Relaxed crystal structures

Zr4AlC2 (Cmcm), relaxed in PBEsol:
{"group": "Cmcm", "cell": {"a": 3.39, "b": 11.336, "c": 11.872}, "sites": [["Zr", "4a", 0, 0, 0], ["Zr", "4c", 0, 0.4197, 0.25], ["Zr", "8f", 0, 0.261, 0.605], ["Al", "4c", 0, 0.1096, 0.25], ["C", "8f", 0, 0.3641, 0.0601]]}

Zr40Al10C20N (Amm2), no spin, relaxed in r2SCAN:
{"group": "Amm2", "cell": {"a": 12.055, "b": 17.163, "c": 11.421}, "sites": [["Zr", "4c", 0.2573, 0, 0], ["Zr", "8f", 0.2511, 0.2003, -0.0025], ["Zr", "8f", 0.2497, 0.4003, -0.0026], ["Zr", "2a", 0, 0, 0.4162], ["Zr", "4d", 0, 0.1997, 0.4151], ["Zr", "4d", 0, 0.3999, 0.418], ["Zr", "2b", 0.5, 0, 0.5748], ["Zr", "4e", 0.5, 0.2004, 0.5768], ["Zr", "4e", 0.5, 0.3998, 0.5784], ["Zr", "4c", 0.3549, 0, 0.2597], ["Zr", "8f", 0.3552, 0.2001, 0.2581], ["Zr", "8f", 0.3567, 0.3995, 0.257], ["Zr", "4c", 0.1468, 0, 0.7375], ["Zr", "8f", 0.1465, 0.2004, 0.7363], ["Zr", "8f", 0.146, 0.3996, 0.7359], ["Al", "2a", 0, 0, 0.1134], ["Al", "4d", 0, 0.202, 0.1099], ["Al", "4d", 0, 0.3968, 0.1042], ["Al", "2b", 0.5, 0, 0.8878], ["Al", "4e", 0.5, 0.2001, 0.8869], ["Al", "4e", 0.5, 0.3993, 0.886], ["C", "4c", 0.1901, 0, 0.3613], ["C", "8f", 0.1906, 0.2001, 0.3611], ["C", "8f", 0.1942, 0.3995, 0.3612], ["C", "4c", 0.3128, 0, 0.6315], ["C", "8f", 0.3104, 0.1996, 0.6329], ["C", "8f", 0.3103, 0.4, 0.6334], ["N", "2a", 0, 0, 0.8288]]}
